Relaxed structures: Pna21 LiB3O5(100) on P42/mnm GeO2(100)

1 cell of LiB3O5(100) on 3 of GeO2(100), with [001] along [01-1]; the film is strained by +4.2% and −3.8% in the plane and −0.1% along its normal. The learned potential PET-MAD placed the film on the substrate, for up to three pairs of terminations. DFT then relaxed up to 6 Å on each side of the interface, with the rest of the substrate held and the rest of the film rigid, and the same atoms of each slab alone.

The interface (30 B, 24 Ge, 10 Li and 98 O atoms), relaxed in r2SCAN+rVV10:
162
Lattice="2.8753 4.3996 0 -5.7505 4.3996 0 0 0 56" pbc="T T F"
O -0.001 1.603 7.541
O -2.876 6.002 7.541
O -0.001 6.002 7.541
Ge -1.438 2.125 8.514
Ge -4.314 6.524 8.514
Ge -1.438 6.524 8.514
O -2.875 3.203 9.284
O 0 3.203 9.284
O -2.875 7.603 9.284
O -4.313 5.323 9.898
O -1.438 5.323 9.898
O 1.438 5.323 9.898
Ge 0 0.002 10.712
Ge -2.875 4.402 10.712
Ge 0 4.402 10.712
O -4.312 3.545 11.556
O -1.437 3.545 11.556
O 1.438 3.545 11.556
O 0 1.345 12.064
O -2.875 5.744 12.064
O 0 5.744 12.064
Ge -1.438 2.2 12.915
Ge 1.438 2.2 12.915
Ge -1.438 6.599 12.915
O -2.875 3.056 13.771
O 0 3.056 13.771
O -2.875 7.455 13.771
O -4.313 5.255 14.259
O -1.438 5.255 14.259
O 1.438 5.255 14.259
Ge 0 0 15.115
Ge -2.875 4.4 15.115
Ge 0 4.4 15.115
O -4.313 3.544 15.97
O -1.438 3.544 15.97
O 1.438 3.544 15.97
O 0 1.344 16.459
O -2.875 5.744 16.459
O 0 5.744 16.459
Ge -1.438 2.2 17.314
Ge 1.438 2.2 17.314
Ge -1.438 6.599 17.314
O -2.875 3.056 18.17
O 0 3.056 18.17
O -2.875 7.455 18.17
O -4.313 5.255 18.659
O -1.438 5.255 18.659
O 1.438 5.255 18.659
Ge 0 0 19.514
Ge -2.875 4.4 19.514
Ge 0 4.4 19.514
O -4.316 3.544 20.357
O -1.434 3.53 20.351
O 1.437 3.548 20.372
O -0.01 5.736 20.849
O 0.019 1.326 20.888
O -2.886 5.758 20.873
Ge -1.44 2.152 21.692
Ge 1.454 2.226 21.746
Ge -1.453 6.628 21.709
O -2.85 3.1 22.475
O -0.025 3.068 22.545
O -2.88 7.554 22.572
O 1.399 5.335 23.137
O -1.447 5.37 23.061
O -4.269 5.392 23.177
Ge -0.069 4.34 23.844
Ge -2.863 4.281 23.851
Ge -5.693 4.44 24.011
O -4.206 3.541 24.753
O 1.233 3.65 24.88
O -1.468 3.868 24.887
O -0.139 0.832 25.621
B 1.734 4.35 26.14
Li -4.474 3.936 26.628
O -3.428 7.604 26.905
O 0.755 5.048 26.951
B 1.539 2.506 27.757
O -4.122 5.556 27.908
B 0.5 4.625 28.189
O -3.643 3.304 28.539
O 0.61 3.262 28.535
B -4 4.675 29.042
B -2.785 2.542 29.234
O 0.197 5.538 29.206
O -5.299 4.571 29.758
Li -0.195 2.106 29.968
O -3.026 5.199 29.97
O -1.884 3.119 30.144
B -2.122 4.433 30.596
B -2.6 8.062 30.758
O 1.823 3.492 31.169
Li 0.476 4.94 31.332
O -1.635 7.319 31.351
O -1.422 4.924 31.663
O 0.206 2.033 31.915
B 1.517 2.371 31.924
B -1.909 6.205 32.284
O -3.322 6.069 32.621
O -1.884 1.667 32.842
B -0.471 1.807 33.179
B -2.795 2.369 33.539
O -1.23 6.429 33.547
O -0.003 0.532 33.798
O -0.19 2.926 34.108
Li -3.846 4.885 34.116
O -2.477 3.47 34.317
B -1.154 3.631 34.736
B 2.193 4.426 34.87
O -3.309 7.501 35.256
Li -1.696 6.393 35.513
O 1.295 5.146 35.568
O -0.972 4.51 35.764
B 1.543 2.453 36.111
O -4.082 5.476 36.114
B 0.321 4.568 36.473
O -3.66 3.155 36.884
O 0.653 3.154 36.867
B -3.991 4.569 37.282
B -2.769 2.456 37.642
O 0.23 5.479 37.64
O -5.284 4.509 37.989
Li -0.256 1.995 38.24
O -3.018 5.148 38.187
O -1.869 3.101 38.497
B -2.121 4.425 38.883
B -2.59 8.029 39.017
O 1.837 3.47 39.436
Li 0.464 4.885 39.635
O -1.629 7.323 39.645
O -1.443 4.931 39.955
O 0.206 2.033 40.207
B 1.517 2.371 40.215
B -1.909 6.205 40.575
O -3.322 6.069 40.913
O -1.884 1.667 41.133
B -0.471 1.807 41.471
B -2.795 2.369 41.83
O -1.23 6.429 41.838
O 0.008 0.552 42.127
O -0.203 2.929 42.393
Li -3.841 4.923 42.394
O -2.494 3.491 42.578
B -1.168 3.652 43
B 2.197 4.467 43.208
O -3.253 7.564 43.651
O 1.266 5.192 43.846
Li -1.588 6.504 43.755
O -1.003 4.538 44.019
B 1.592 2.545 44.518
O -3.99 5.539 44.527
B 0.288 4.607 44.759
O 0.665 3.236 45.176
O -3.559 3.273 45.184
B -3.495 4.651 45.472
O 0.106 5.478 45.906
B -2.962 2.395 46.108
O -2.936 5.105 46.603
O -2.589 2.87 47.338
B -2.277 4.256 47.557
Li 0.045 5.499 48.122
O -1.454 4.667 48.448

The strained slab of Pna21 LiB3O5(100) alone (30 B, 10 Li and 50 O atoms), relaxed in r2SCAN+rVV10:
90
Lattice="2.8753 4.3996 0 -5.7505 4.3996 0 0 0 38.4" pbc="T T F"
O -0.024 0.294 7.623
Li -4.246 5.499 7.925
B 2.054 4.266 8.527
O 1.774 2.87 8.75
O 1.384 5.098 9.489
B 1.37 2.384 9.962
O -4.194 5.463 10.158
B 0.814 4.632 10.609
O -3.649 3.222 10.896
O 0.75 3.251 10.883
B -4.019 4.595 11.309
B -2.728 2.526 11.562
O 0.309 5.518 11.553
O -5.311 4.536 12.053
O -3.039 5.183 12.223
Li -0.154 2.103 12.305
O -1.821 3.145 12.432
B -2.115 4.453 12.867
B -2.602 8.049 13.072
O 1.822 3.488 13.495
Li 0.47 4.92 13.668
O -1.637 7.324 13.681
O -1.432 4.941 13.951
O 0.206 2.027 14.233
B 1.517 2.365 14.241
B -1.909 6.199 14.601
O -3.322 6.062 14.939
O -1.884 1.661 15.159
B -0.471 1.801 15.497
B -2.796 2.363 15.856
O -1.23 6.423 15.864
O -0.003 0.526 16.115
O -0.19 2.92 16.426
Li -3.847 4.879 16.433
O -2.477 3.464 16.635
B -1.154 3.624 17.054
B 2.193 4.42 17.187
O -3.309 7.495 17.573
Li -1.696 6.387 17.83
O 1.295 5.139 17.885
O -0.972 4.504 18.082
B 1.543 2.447 18.428
O -4.082 5.47 18.431
B 0.321 4.562 18.79
O -3.66 3.149 19.201
O 0.653 3.148 19.184
B -3.991 4.563 19.599
B -2.769 2.45 19.959
O 0.229 5.473 19.957
O -5.284 4.503 20.306
O -3.018 5.142 20.504
Li -0.257 1.989 20.557
O -1.869 3.095 20.815
B -2.121 4.419 21.2
B -2.591 8.023 21.334
O 1.837 3.464 21.753
Li 0.463 4.879 21.952
O -1.629 7.317 21.962
O -1.443 4.925 22.272
O 0.206 2.027 22.524
B 1.517 2.365 22.532
B -1.909 6.199 22.893
O -3.322 6.062 23.23
O -1.884 1.661 23.45
B -0.471 1.801 23.788
B -2.796 2.363 24.148
O -1.23 6.423 24.156
O 0.007 0.546 24.444
O -0.203 2.923 24.71
Li -3.841 4.917 24.711
O -2.494 3.485 24.895
B -1.168 3.646 25.317
B 2.197 4.461 25.526
O -3.253 7.558 25.968
Li -1.588 6.498 26.072
O 1.266 5.186 26.163
O -1.003 4.532 26.336
B 1.592 2.539 26.835
O -3.99 5.532 26.844
B 0.288 4.601 27.076
O 0.665 3.23 27.493
O -3.559 3.267 27.502
B -3.495 4.645 27.789
O 0.106 5.472 28.223
B -2.962 2.389 28.425
O -2.936 5.098 28.92
O -2.589 2.864 29.655
B -2.277 4.25 29.875
Li 0.045 5.493 30.439
O -1.455 4.661 30.766

The interface (30 B, 24 Ge, 10 Li and 98 O atoms), relaxed in r2SCAN+rVV10:
162
Lattice="2.8753 4.3996 0 -5.7505 4.3996 0 0 0 51.84" pbc="T T F"
O -0.001 1.603 6.521
O -2.876 6.002 6.521
O -0.001 6.002 6.521
Ge -1.438 2.125 7.494
Ge -4.314 6.524 7.494
Ge -1.438 6.524 7.494
O -2.875 3.203 8.264
O 0 3.203 8.264
O -2.875 7.603 8.264
O -4.313 5.323 8.878
O -1.438 5.323 8.878
O 1.438 5.323 8.878
Ge 0 0.002 9.692
Ge -2.875 4.402 9.692
Ge 0 4.402 9.692
O -4.312 3.545 10.537
O -1.437 3.545 10.537
O 1.438 3.545 10.537
O 0 1.345 11.044
O -2.875 5.744 11.044
O 0 5.744 11.044
Ge -1.438 2.2 11.895
Ge 1.438 2.2 11.895
Ge -1.438 6.599 11.895
O -2.875 3.056 12.751
O 0 3.056 12.751
O -2.875 7.455 12.751
O -4.313 5.255 13.239
O -1.438 5.255 13.239
O 1.438 5.255 13.239
Ge 0 0 14.095
Ge -2.875 4.4 14.095
Ge 0 4.4 14.095
O -4.313 3.544 14.95
O -1.438 3.544 14.95
O 1.438 3.544 14.95
O 0 1.344 15.439
O -2.875 5.744 15.439
O 0 5.744 15.439
Ge -1.438 2.2 16.294
Ge 1.438 2.2 16.294
Ge -1.438 6.599 16.294
O -2.875 3.056 17.15
O 0 3.056 17.15
O -2.875 7.455 17.15
O -4.313 5.255 17.639
O -1.438 5.255 17.639
O 1.438 5.255 17.639
Ge 0 0 18.494
Ge -2.875 4.4 18.494
Ge 0 4.4 18.494
O -4.316 3.541 19.334
O -1.439 3.534 19.335
O 1.439 3.546 19.343
O -0.007 5.739 19.843
O 0.022 1.332 19.861
O -2.878 5.74 19.863
Ge -1.436 2.182 20.667
Ge -4.292 6.623 20.714
Ge -1.454 6.624 20.696
O -2.882 3.118 21.464
O 0 3.103 21.482
O -2.875 7.541 21.541
O -4.29 5.337 22.139
O -1.434 5.395 22.106
O 1.415 5.424 22.13
Ge -2.866 4.306 22.817
Ge -0.026 4.281 22.872
Ge -0.044 0.052 22.979
O -4.296 3.564 23.841
O -1.487 3.708 23.768
O 1.391 3.716 23.779
O 0.522 1.106 24.645
B -4.56 4.243 25.202
B -0.315 1.806 25.597
O -3.275 4.436 25.806
O -0.3 3.046 25.952
O -2.588 7.934 26.043
O 1.593 5.347 26.163
Li -2.197 2.736 26.36
B 2.101 4.162 26.659
B -3.03 5.239 26.89
O -1.687 5.398 27.23
Li -0.266 3.984 27.563
O -3.999 5.817 27.607
O 1.598 3.771 27.857
O -2.934 2.388 28.131
B -1.37 6.447 28.088
B -3.703 6.946 28.514
O -2.284 7.084 28.839
O -0.866 2.763 29.088
B -2.28 2.612 29.413
B 0.045 2.039 29.766
O 1.365 2.348 29.774
O -2.76 3.874 30.022
Li -4.664 3.92 30.332
O 0.305 5.879 30.325
O -0.284 0.936 30.534
B 1.269 5.175 30.953
B -2.078 4.38 31.086
O -2.327 5.704 31.473
Li -3.939 6.812 31.73
O -1.18 3.66 31.784
O 1.086 4.296 31.981
B -1.429 6.352 32.327
O -1.554 7.729 32.33
B -0.206 4.238 32.689
O -4.851 5.651 33.1
O -0.538 5.652 33.084
B -4.52 4.237 33.498
B 0.009 1.95 33.858
O -0.115 3.327 33.856
O -3.227 4.296 34.206
O -2.618 8.057 34.403
Li -2.504 2.411 34.456
O -0.892 1.305 34.714
B 2.236 4.381 35.099
B -3.045 5.176 35.233
O -1.722 5.335 35.652
Li -0.349 3.92 35.851
O -4.006 5.882 35.862
O 1.558 3.875 36.171
O -2.966 2.373 36.423
B -1.402 6.435 36.432
B -3.727 7 36.792
O -2.313 7.137 37.129
O -0.877 2.739 37.35
B -2.289 2.599 37.687
B 0.035 2.037 38.047
O 1.345 2.377 38.055
O -2.757 3.874 38.306
Li -4.664 3.92 38.623
O 0.305 5.879 38.616
O -0.284 0.936 38.825
B 1.269 5.175 39.244
B -2.078 4.38 39.378
O -2.327 5.704 39.764
Li -3.939 6.812 40.021
O -1.18 3.66 40.076
O 1.086 4.296 40.272
B -1.441 6.338 40.632
O -1.581 7.713 40.614
B -0.209 4.23 40.977
O -4.85 5.618 41.408
O -0.583 5.622 41.414
B -4.577 4.186 41.787
O -0.076 3.342 42.138
B 0.038 1.971 42.154
O -3.346 4.117 42.602
O -2.764 8.04 42.607
O -0.87 1.355 43.021
Li -2.565 2.327 42.966
B 2.194 4.432 43.345
B -3.195 4.874 43.714
Li -0.256 4.235 44.029
O -4.084 5.886 44.055
O 1.579 3.84 44.44
O -2.056 4.746 44.45
O -0.196 6.123 44.645
B -3.543 7.004 44.657
B -1.456 5.991 44.877
O -2.366 6.968 45.315

The strained slab of Pna21 LiB3O5(100) alone (30 B, 10 Li and 50 O atoms), relaxed in r2SCAN+rVV10:
90
Lattice="2.8753 4.3996 0 -5.7505 4.3996 0 0 0 33.6" pbc="T T F"
O 0.756 1.243 6.642
B -0.404 1.814 7.181
B -4.611 4.484 7.223
O -0.659 3.069 7.386
O -3.27 4.302 7.551
O 1.502 5.27 7.679
O -2.614 7.947 7.711
Li -2.421 2.527 7.886
B 1.985 4.121 8.239
B -2.97 5.159 8.596
O -1.646 5.402 8.898
Li -0.411 3.853 9.066
O -3.955 5.731 9.306
O 1.462 3.674 9.402
B -1.372 6.474 9.745
O -2.941 2.418 9.792
B -3.729 6.925 10.136
O -2.314 7.141 10.438
O -0.87 2.769 10.735
B -2.281 2.627 11.066
B 0.042 2.057 11.418
O 1.361 2.368 11.412
O -2.76 3.889 11.679
Li -4.665 3.937 11.986
O 0.305 5.896 11.979
O -0.284 0.953 12.188
B 1.268 5.192 12.607
B -2.079 4.397 12.74
O -2.328 5.722 13.127
O -1.181 3.677 13.438
Li -3.94 6.829 13.384
O 1.086 4.313 13.635
B -1.429 6.37 13.981
O -1.554 7.747 13.984
B -0.206 4.255 14.343
O -0.539 5.669 14.738
O -4.852 5.668 14.754
B -4.521 4.254 15.152
B 0.008 1.967 15.512
O -0.115 3.344 15.51
O -3.228 4.314 15.86
Li -2.505 2.428 16.11
O -2.619 8.075 16.057
O -0.892 1.322 16.368
B 2.236 4.398 16.753
B -3.046 5.193 16.887
O -1.723 5.353 17.306
Li -0.349 3.938 17.505
O -4.007 5.899 17.516
O 1.557 3.892 17.826
O -2.967 2.39 18.077
B -1.402 6.452 18.086
B -3.727 7.017 18.446
O -2.314 7.154 18.783
O -0.877 2.756 19.004
B -2.29 2.616 19.341
B 0.035 2.054 19.701
O 1.344 2.394 19.709
O -2.758 3.891 19.96
Li -4.665 3.937 20.277
O 0.305 5.896 20.27
O -0.284 0.953 20.479
B 1.268 5.192 20.898
B -2.079 4.397 21.032
O -2.328 5.722 21.418
O -1.181 3.677 21.73
Li -3.94 6.829 21.675
O 1.086 4.313 21.926
B -1.442 6.356 22.286
O -1.582 7.73 22.268
B -0.209 4.247 22.631
O -4.85 5.635 23.062
O -0.584 5.64 23.068
B -4.577 4.203 23.441
B 0.037 1.988 23.808
O -0.077 3.359 23.792
O -3.347 4.134 24.256
O -2.764 8.057 24.261
Li -2.566 2.344 24.62
O -0.87 1.372 24.675
B 2.193 4.449 24.999
B -3.196 4.891 25.368
Li -0.257 4.252 25.683
O -4.084 5.903 25.709
O 1.578 3.857 26.094
O -2.057 4.763 26.104
O -0.197 6.14 26.299
B -3.544 7.022 26.311
B -1.457 6.008 26.532
O -2.366 6.986 26.968
